Relaxed structures from a DFT study of randomly placed Si atoms on Ti sites in Ti (P63/mmc); 3.1 per 100 lattice sites

They can include metastable forms, forms that only their symmetry keeps from distorting, and reference structures, such as a clean host or a free molecule. Many lattices were held, and may come from another functional. Learned potentials proposed many of the starting structures, and made any amorphous part.

A periodic cell (6 Si and 186 Ti atoms), relaxed in PBEsol with the lattice free:
192
Lattice="11.5511 0.0368 9.1602 -5.8063 -9.9937 9.159 5.764 -9.9939 -9.1857" pbc="T T T"
Ti 5.863 -11.684 -5.792
Ti 4.307 -9.139 -5.769
Ti 7.245 -9.249 -5.678
Si 7.223 -10.901 -3.582
Ti 2.842 -13.317 -3.469
Ti 5.785 -13.268 -3.47
Ti 10.117 -10.856 -3.543
Ti 4.355 -10.836 -3.536
Ti 4.39 -5.911 -3.466
Ti 5.857 -8.548 -3.357
Ti 8.593 -8.534 -3.362
Ti 2.906 -8.333 -3.438
Ti 5.832 -11.427 -1.281
Ti 2.883 -16.647 -1.159
Ti 1.432 -14.161 -1.166
Ti 4.314 -14.076 -1.181
Ti 7.184 -14.134 -1.154
Ti 2.899 -11.604 -1.178
Ti 11.454 -11.592 -1.174
Ti 8.56 -11.412 -1.249
Ti 12.999 -9.169 -1.164
Ti 5.826 -6.684 -1.161
Ti 8.61 -6.691 -1.157
Ti 2.908 -6.551 -1.181
Si 1.409 -4.191 -1.17
Ti 1.381 -9.063 -1.119
Ti 4.33 -9.119 -1.103
Si 7.197 -9.064 -1.05
Ti 10.065 -9.122 -1.092
Ti 4.286 -4.184 -1.14
Ti -0.014 -18.355 1.135
Ti 1.411 -15.838 1.134
Ti 4.294 -15.763 1.119
Ti 7.177 -15.765 1.115
Ti -0.042 -13.329 1.139
Ti 2.815 -13.29 1.135
Ti 11.556 -13.311 1.111
Ti 5.727 -13.228 1.092
Ti 8.625 -13.228 1.079
Ti 4.251 -10.811 1.147
Ti 13.006 -10.831 1.1
Ti 15.897 -10.838 1.094
Ti 1.361 -10.749 1.108
Ti 7.158 -10.723 1.056
Si -0.018 -8.306 1.133
Ti 2.808 -8.257 1.13
Ti 8.603 -8.348 1.132
Ti 14.439 -8.32 1.118
Ti 1.402 -5.877 1.061
Ti 10.097 -5.825 1.135
Ti -0.002 -3.451 1.077
Ti 2.769 -3.408 1.07
Ti 2.874 -18.316 1.151
Ti 10.123 -10.825 1.156
Ti 5.815 -8.289 1.154
Ti 11.55 -8.309 1.158
Ti 4.374 -5.821 1.164
Ti 7.21 -5.72 1.176
Ti 5.757 -3.26 1.18
Ti 1.514 -0.816 1.166
Ti 4.391 -19.176 3.383
Ti -0.006 -16.749 3.443
Ti 2.881 -16.716 3.443
Ti 5.759 -16.639 3.405
Ti 8.62 -16.647 3.409
Ti -1.477 -14.196 3.448
Ti 1.402 -14.203 3.435
Ti 4.295 -14.15 3.418
Ti 7.189 -14.12 3.405
Ti 10.058 -14.12 3.393
Ti 12.977 -14.132 3.394
Ti 2.832 -11.635 3.427
Ti 5.739 -11.635 3.4
Ti 8.624 -11.624 3.398
Ti 11.553 -11.631 3.425
Ti 14.442 -11.633 3.382
Ti -1.399 -9.121 3.39
Ti 1.386 -9.123 3.383
Ti 4.295 -9.111 3.422
Ti 7.194 -9.146 3.433
Ti 12.984 -9.129 3.433
Ti 0.019 -6.718 3.382
Ti 8.634 -6.677 3.388
Ti 2.917 -6.603 3.449
Ti 11.524 -6.592 3.444
Ti 14.394 -6.626 3.433
Ti 1.425 -4.251 3.364
Ti -1.415 -4.152 3.427
Ti 2.942 -1.661 3.438
Si 5.783 -1.656 3.426
Ti -0.011 -11.717 3.45
Ti 10.091 -9.116 3.454
Ti 5.786 -6.583 3.457
Ti 10.051 -4.08 3.457
Ti 4.36 -4.045 3.45
Ti 7.252 -4.026 3.458
Ti 8.595 -18.349 5.693
Ti 4.279 -15.852 5.721
Ti 1.428 -15.835 5.692
Ti 7.169 -15.809 5.713
Ti 10.047 -15.814 5.703
Ti 12.939 -15.793 5.714
Ti -0.068 -13.349 5.744
Ti 2.828 -13.307 5.704
Ti 5.725 -13.315 5.706
Ti 8.631 -13.293 5.713
Ti 11.513 -13.309 5.69
Ti -1.495 -10.839 5.724
Ti 1.401 -10.8 5.721
Ti 4.297 -10.793 5.714
Ti 7.18 -10.811 5.709
Ti 10.084 -10.776 5.713
Ti 12.975 -10.763 5.714
Ti -2.908 -8.323 5.726
Ti -0.036 -8.317 5.71
Ti 2.85 -8.3 5.715
Ti 5.748 -8.273 5.721
Ti 8.63 -8.304 5.72
Ti 11.547 -8.248 5.736
Ti -1.46 -5.805 5.714
Ti 1.399 -5.813 5.709
Ti 4.31 -5.754 5.733
Ti 9.986 -5.784 5.694
Ti 7.23 -5.727 5.708
Ti 2.785 -3.287 5.73
Si 8.655 -3.299 5.706
Ti 5.805 -3.244 5.698
Ti 7.193 -0.913 5.708
Ti 5.695 -18.293 5.752
Ti -2.993 -13.388 5.752
Ti 12.952 -5.748 5.752
Ti 11.525 -3.319 5.761
Ti 7.241 -4.08 7.95
Ti 10.094 -4.145 7.942
Ti 10.083 -19.174 7.972
Ti 8.635 -16.66 7.992
Ti 5.749 -16.627 8.022
Ti 11.522 -16.647 8
Ti 1.405 -14.151 8.011
Ti 4.298 -14.153 7.996
Ti 10.089 -14.16 8.002
Ti 7.204 -14.13 7.998
Ti -2.936 -11.723 8.003
Ti -0.021 -11.658 8.02
Ti 11.546 -11.668 7.974
Ti 2.854 -11.635 8.012
Ti 5.747 -11.649 8.005
Ti 8.676 -11.612 8.01
Ti -4.326 -9.161 8.022
Ti -1.464 -9.179 8.013
Ti 1.432 -9.149 8.007
Ti 4.316 -9.123 8.006
Ti 7.214 -9.137 8.016
Ti 10.162 -9.087 8.047
Ti -0.021 -6.624 7.993
Ti 2.852 -6.627 8.011
Ti 5.743 -6.583 8.003
Ti 8.568 -6.647 8.004
Ti 11.506 -6.589 8.039
Ti 4.318 -4.065 8.002
Ti 8.679 -1.71 7.963
Ti 11.661 -1.679 8.036
Ti 7.199 -15.795 10.299
Ti 10.084 -15.822 10.312
Ti 2.889 -13.306 10.278
Ti 5.748 -13.323 10.296
Ti 8.64 -13.299 10.316
Ti -1.436 -10.887 10.317
Ti 1.355 -10.827 10.349
Ti 4.287 -10.801 10.295
Ti 7.214 -10.794 10.282
Ti 10.15 -10.736 10.296
Ti -0.007 -8.252 10.275
Ti 2.848 -8.319 10.311
Ti 5.745 -8.294 10.298
Ti 8.702 -8.289 10.295
Ti 10.048 -5.891 10.324
Ti 4.28 -5.787 10.291
Ti 7.168 -5.812 10.299
Ti 8.688 -3.351 10.271
Ti 7.153 -14.111 12.609
Ti 2.818 -11.679 12.601
Ti 5.797 -11.619 12.556
Ti 8.677 -11.616 12.582
Ti 1.369 -9.206 12.615
Ti 4.303 -9.17 12.605
Ti 7.233 -9.107 12.569
Ti 5.726 -6.618 12.594
Ti 8.601 -6.604 12.628
Ti 7.182 -10.754 14.849
Ti 4.287 -10.913 14.874
Ti 5.744 -8.305 14.871

A periodic cell (6 Si and 186 Ti atoms), relaxed in PBEsol with the lattice free:
192
Lattice="-8.6756 9.9987 -4.5883 -2.9009 4.9862 13.7533 11.553 9.98 -0.0136" pbc="T T T"
Ti -1.457 14.162 -3.46
Ti 2.884 16.633 -3.461
Ti -0.01 16.668 -3.46
Ti 1.426 19.141 -3.464
Ti -7.234 9.156 -3.435
Ti -5.778 11.668 -3.439
Ti -2.899 11.687 -3.448
Ti -4.371 14.222 -3.424
Ti 0.016 8.342 -1.199
Ti 4.207 10.689 -1.244
Ti -2.922 13.324 -1.151
Ti -0.018 13.289 -1.159
Ti 2.877 13.303 -1.166
Ti 5.727 13.256 -1.152
Ti -1.464 15.78 -1.175
Ti 1.393 15.822 -1.164
Ti 2.858 18.299 -1.156
Ti -4.361 5.781 -1.134
Ti -1.4 5.831 -1.133
Ti -5.796 8.301 -1.141
Ti -2.924 8.298 -1.127
Si 2.83 8.371 -1.149
Ti -7.212 10.804 -1.144
Ti -4.347 10.795 -1.145
Ti -1.489 10.818 -1.149
Ti 1.426 10.779 -1.104
Ti 7.22 10.852 -1.135
Ti -5.784 13.291 -1.124
Ti 8.675 13.331 -1.149
Ti 4.317 15.773 -1.148
Ti -0.08 18.377 -1.137
Ti 1.509 6.028 -1.05
Ti 4.225 8.995 1.025
Ti 0.039 1.673 1.128
Ti 1.506 4.235 1.147
Ti -2.895 6.566 1.138
Ti 1.451 8.954 1.117
Ti -1.471 9.109 1.149
Ti 7.143 9.168 1.122
Ti -8.622 11.636 1.149
Ti -2.925 11.627 1.149
Ti 2.823 11.645 1.119
Ti 8.689 11.597 1.107
Ti -5.77 11.697 1.145
Ti -1.456 14.136 1.135
Ti 1.423 14.115 1.119
Ti -7.215 14.178 1.15
Ti 2.841 16.59 1.105
Ti -2.833 16.732 1.115
Ti -0.072 16.689 1.119
Ti 1.421 19.14 1.119
Si -1.447 19.173 1.119
Ti -1.461 4.115 1.161
Ti -0.011 6.629 1.214
Ti 5.758 6.699 1.196
Ti -7.177 9.133 1.187
Ti -4.399 9.136 1.187
Ti -0.052 11.586 1.15
Ti 5.724 11.645 1.162
Ti 4.364 14.103 1.184
Ti 7.137 14.065 1.159
Ti -4.324 14.188 1.154
Ti 5.767 16.724 1.17
Si 2.875 6.626 1.258
Ti -0.052 18.368 3.346
Ti 0.045 3.351 3.435
Ti -4.412 5.796 3.433
Ti 1.493 5.883 3.449
Ti -3.003 8.241 3.442
Si -5.791 8.306 3.438
Ti 2.916 8.285 3.381
Ti -4.402 10.758 3.448
Ti 1.411 10.775 3.411
Ti 4.281 10.87 3.358
Ti 10.175 10.855 3.397
Ti -8.647 13.311 3.445
Ti -2.904 13.285 3.442
Ti -0.02 13.268 3.424
Ti 2.922 13.288 3.416
Si 5.769 13.296 3.413
Ti 8.589 13.257 3.43
Ti -1.466 15.75 3.44
Ti 1.427 15.797 3.395
Ti 4.37 15.809 3.411
Ti -4.321 15.857 3.427
Ti 2.946 18.242 3.41
Ti -2.831 18.35 3.368
Ti 1.518 20.793 3.446
Ti -1.465 5.779 3.462
Ti 4.3 5.881 3.452
Ti -0.089 8.325 3.474
Ti 5.837 8.458 3.463
Ti -7.156 10.77 3.455
Ti -1.519 10.775 3.455
Ti 7.237 10.848 3.463
Ti -5.773 13.33 3.46
Ti 5.792 11.62 5.643
Ti -1.449 4.101 5.731
Ti -0.007 6.624 5.742
Ti 2.911 6.685 5.737
Ti -4.396 9.134 5.698
Ti 1.426 9.126 5.704
Ti 4.396 9.212 5.694
Ti -8.64 11.645 5.743
Ti -2.921 11.645 5.747
Ti -0.039 11.616 5.726
Ti 2.816 11.618 5.731
Ti -10.126 14.14 5.736
Ti -1.444 14.122 5.742
Ti 1.424 14.127 5.687
Ti 4.392 14.088 5.652
Ti 7.165 14.076 5.669
Ti -7.229 14.196 5.746
Ti -4.323 14.2 5.742
Ti -0.004 16.65 5.663
Ti 2.856 16.558 5.736
Ti -5.805 16.706 5.728
Ti -2.913 16.693 5.699
Ti 5.79 16.719 5.663
Ti -1.432 19.144 5.687
Ti 1.475 19.1 5.693
Ti 4.37 19.095 5.686
Ti -4.32 19.175 5.69
Ti -0.011 21.622 5.694
Ti -2.864 6.591 5.755
Ti -1.501 9.142 5.757
Ti 8.711 11.522 5.75
Ti -5.781 11.707 5.777
Ti -1.424 5.793 8.043
Ti 1.466 5.834 8.023
Ti -5.763 8.323 8.015
Ti -2.886 8.33 8.033
Ti -0.001 8.304 8.023
Ti 2.906 8.36 8.002
Ti -7.233 10.795 8.035
Ti -4.332 10.813 8.029
Ti 1.388 10.783 8.012
Ti 7.18 10.771 7.966
Ti 4.293 10.882 8.002
Ti -8.675 13.307 8.027
Ti -5.781 13.333 8.047
Ti -2.875 13.344 8.037
Ti 5.757 13.287 7.986
Ti 8.659 13.285 7.994
Ti 2.84 13.416 7.983
Ti -7.242 15.834 8.029
Ti 1.367 15.775 8
Ti 4.399 15.817 7.961
Ti 7.227 15.797 7.997
Ti -4.377 15.872 8.01
Ti -1.52 15.868 7.963
Ti -0.026 18.323 7.966
Ti 2.88 18.273 8.005
Ti -5.822 18.384 8.014
Ti -2.937 18.361 8.002
Ti -1.497 20.83 7.984
Ti 1.418 20.797 7.999
Ti -0.041 23.297 8.001
Ti -1.421 10.858 8.068
Ti 0.065 13.33 8.067
Si 1.466 14.189 10.197
Ti -0.023 16.655 10.245
Ti -2.876 6.683 10.317
Ti 0.003 6.682 10.317
Ti -4.343 9.15 10.312
Ti -1.417 9.232 10.345
Ti 1.437 9.233 10.323
Ti -8.678 11.628 10.33
Ti -5.79 11.631 10.336
Ti -2.908 11.646 10.307
Ti 2.845 11.69 10.253
Ti 5.774 11.654 10.295
Ti -7.234 14.148 10.326
Ti 7.22 14.136 10.287
Ti -4.338 14.17 10.314
Ti -1.279 14.212 10.335
Ti 4.28 14.152 10.278
Ti 2.86 16.539 10.297
Ti -2.889 16.623 10.313
Ti 5.77 16.625 10.293
Ti 1.432 19.115 10.296
Ti 4.313 19.094 10.305
Ti -1.467 19.155 10.293
Ti 0.097 11.83 10.433
Ti 2.7 13.345 12.453
Ti -1.44 5.818 12.603
Ti -0.001 8.315 12.598
Ti -2.872 8.372 12.618
Ti 4.243 10.88 12.594
Ti 5.721 13.343 12.595
Ti 7.231 15.823 12.577
Ti 1.332 10.971 12.759

A periodic cell (6 Si and 186 Ti atoms), relaxed in PBEsol with the lattice free:
192
Lattice="1.4449 -2.5113 13.7423 -12.9889 -7.4766 0.0088 7.242 -12.5006 -4.5725" pbc="T T T"
Ti 4.384 -10.801 -3.453
Ti -5.752 -18.346 -3.416
Ti -2.869 -18.347 -3.4
Ti -4.291 -15.842 -3.439
Ti -1.403 -15.85 -3.403
Ti 1.444 -15.839 -3.427
Ti 2.964 -13.355 -3.358
Ti 5.749 -13.355 -3.353
Ti 0.073 -13.337 -3.42
Ti -5.694 -16.638 -1.156
Ti -1.437 -14.137 -1.163
Ti -2.881 -11.7 -1.165
Ti 1.395 -9.142 -1.163
Ti -2.892 -6.708 -1.161
Ti 0.051 -6.631 -1.174
Ti -4.339 -19.166 -1.111
Ti -2.818 -16.651 -1.115
Ti 0.1 -16.6 -1.079
Ti -7.192 -14.155 -1.104
Ti -4.287 -14.168 -1.147
Ti 1.563 -14.214 -1.105
Si 4.347 -14.159 -1.111
Ti -8.634 -11.652 -1.134
Ti 0.066 -11.678 -1.142
Ti 3 -11.694 -1.116
Ti 5.723 -11.679 -1.121
Ti -5.714 -11.613 -1.09
Ti 4.347 -9.244 -1.105
Ti -7.181 -9.123 -1.092
Ti -4.274 -9.119 -1.061
Ti -1.493 -9.123 -1.147
Ti 2.928 -6.688 -1.139
Ti 1.482 -4.187 -1.145
Si -2.832 -8.288 1.043
Si 1.515 -15.788 1.147
Ti 0.088 -13.398 1.126
Ti 5.735 -13.33 1.142
Si 4.348 -10.855 1.131
Ti -7.212 -10.84 1.144
Ti -1.418 -10.806 1.097
Ti 1.541 -10.83 1.114
Ti 2.908 -8.421 1.137
Ti -0.066 -8.32 1.14
Ti 1.468 -5.873 1.147
Ti -4.308 -5.83 1.097
Ti -5.811 -18.31 1.16
Ti -2.87 -18.31 1.166
Ti -7.187 -15.904 1.162
Ti -4.279 -15.809 1.164
Ti -1.341 -15.787 1.165
Ti -8.635 -13.35 1.16
Ti -5.703 -13.294 1.171
Ti -2.846 -13.28 1.161
Ti 2.998 -13.34 1.164
Ti -10.079 -10.841 1.163
Ti -4.167 -10.667 1.246
Ti -11.555 -8.325 1.171
Ti -8.599 -8.312 1.192
Ti -5.566 -8.308 1.243
Ti -1.477 -5.889 1.162
Ti -7.212 -5.837 1.172
Ti 0.04 -3.402 1.153
Ti -2.87 -3.256 1.209
Ti -1.673 -9.174 3.338
Ti -3.039 -6.802 3.338
Ti -1.359 -19.099 3.416
Ti -2.822 -16.658 3.449
Ti 0.119 -16.579 3.39
Ti 2.895 -16.593 3.409
Ti -7.21 -14.172 3.433
Ti 1.488 -14.168 3.387
Ti -8.665 -11.67 3.446
Ti -5.761 -11.594 3.445
Ti 0.002 -11.645 3.4
Ti 2.911 -11.612 3.379
Ti 5.708 -11.62 3.363
Ti 1.329 -9.155 3.42
Ti 4.314 -9.228 3.381
Ti 2.88 -6.697 3.42
Ti -0.026 -6.639 3.445
Ti 1.434 -4.176 3.445
Ti -4.348 -4.12 3.436
Ti -1.511 -4.119 3.447
Ti -4.305 -19.204 3.478
Ti -5.701 -16.665 3.472
Ti 4.453 -14.169 3.51
Ti -4.311 -14.144 3.456
Ti -1.458 -14.118 3.458
Ti 7.286 -14.108 3.478
Ti -2.916 -11.626 3.509
Ti -10.105 -9.162 3.458
Ti -7.155 -9.198 3.458
Si -4.402 -9.186 3.547
Ti -5.78 -6.724 3.466
Ti -8.652 -6.64 3.472
Ti -0.095 -1.706 3.462
Si -4.3 -20.816 5.737
Ti -5.729 -18.391 5.737
Ti -2.882 -18.393 5.743
Ti 0.028 -18.298 5.733
Ti -7.208 -15.84 5.72
Ti -4.292 -15.833 5.741
Ti -1.396 -15.84 5.73
Ti 1.499 -15.815 5.711
Ti -8.68 -13.343 5.742
Ti -5.76 -13.317 5.729
Ti 0.042 -13.335 5.708
Ti 2.933 -13.326 5.701
Ti 1.475 -10.862 5.713
Ti 4.36 -10.857 5.695
Ti -10.113 -10.829 5.749
Ti -4.351 -10.77 5.745
Ti -1.387 -10.844 5.734
Ti 2.873 -8.363 5.683
Ti -11.573 -8.326 5.732
Ti -8.656 -8.323 5.737
Ti -5.753 -8.334 5.749
Ti -2.974 -8.347 5.654
Ti -0.081 -8.345 5.687
Ti 1.433 -5.873 5.716
Ti -7.155 -5.759 5.731
Ti -1.517 -5.819 5.69
Ti -4.38 -5.694 5.726
Ti -2.927 -3.224 5.715
Ti 4.392 -15.842 5.757
Ti -2.881 -13.322 5.761
Ti 5.904 -13.305 5.76
Ti -7.273 -10.866 5.775
Ti 0.015 -3.37 5.77
Ti -4.336 -19.229 7.996
Ti -5.746 -16.672 8.023
Ti -2.88 -16.681 8.016
Ti 0.061 -16.656 8.022
Ti 2.939 -16.65 8.028
Ti -4.333 -14.166 8.043
Ti -1.425 -14.154 8.02
Ti 1.476 -14.156 8.003
Ti 4.373 -14.173 8.032
Ti 7.322 -14.185 7.998
Ti -7.214 -14.146 8.021
Ti -5.788 -11.663 8.047
Ti -2.912 -11.66 8.042
Ti 0.001 -11.675 8.026
Ti 2.904 -11.667 8.009
Ti 5.757 -11.624 8.039
Ti -7.256 -9.159 8.039
Ti -4.355 -9.173 8.04
Ti -1.476 -9.153 7.991
Ti 1.411 -9.166 7.979
Ti 4.311 -9.168 7.986
Ti -0.034 -6.672 7.992
Ti 2.869 -6.698 8.012
Ti -2.912 -6.64 7.98
Ti -1.457 -4.169 8.021
Ti 1.448 -4.23 8.014
Ti -1.374 -19.134 8.053
Ti -8.7 -11.643 8.063
Ti -10.17 -9.122 8.055
Ti -5.756 -6.673 8.052
Ti -5.734 -18.31 10.341
Ti -1.414 -15.853 10.282
Ti -7.191 -15.827 10.305
Ti -4.301 -15.823 10.349
Ti 0.051 -13.355 10.317
Ti 2.953 -13.352 10.309
Ti -8.654 -13.315 10.322
Ti -5.75 -13.321 10.339
Ti -2.862 -13.321 10.341
Ti -10.152 -10.771 10.344
Ti -7.222 -10.816 10.349
Ti -1.444 -10.837 10.299
Ti 1.45 -10.836 10.292
Ti 4.353 -10.829 10.323
Ti 2.915 -8.351 10.292
Ti -8.735 -8.281 10.297
Ti -5.806 -8.32 10.319
Ti -2.892 -8.307 10.289
Ti 0.011 -8.342 10.294
Ti 1.443 -5.855 10.32
Ti -4.31 -5.816 10.31
Ti -1.42 -5.837 10.324
Ti 0.062 -3.286 10.307
Ti -4.319 -10.829 10.352
Ti -8.651 -11.652 12.644
Ti -10.145 -9.105 12.569
Ti -7.265 -9.141 12.61
Ti -4.384 -9.136 12.597
Ti -5.766 -6.65 12.612
Ti -2.863 -6.653 12.605
Ti -0.008 -6.716 12.626
Ti 1.433 -4.23 12.65
Ti -1.408 -4.147 12.623
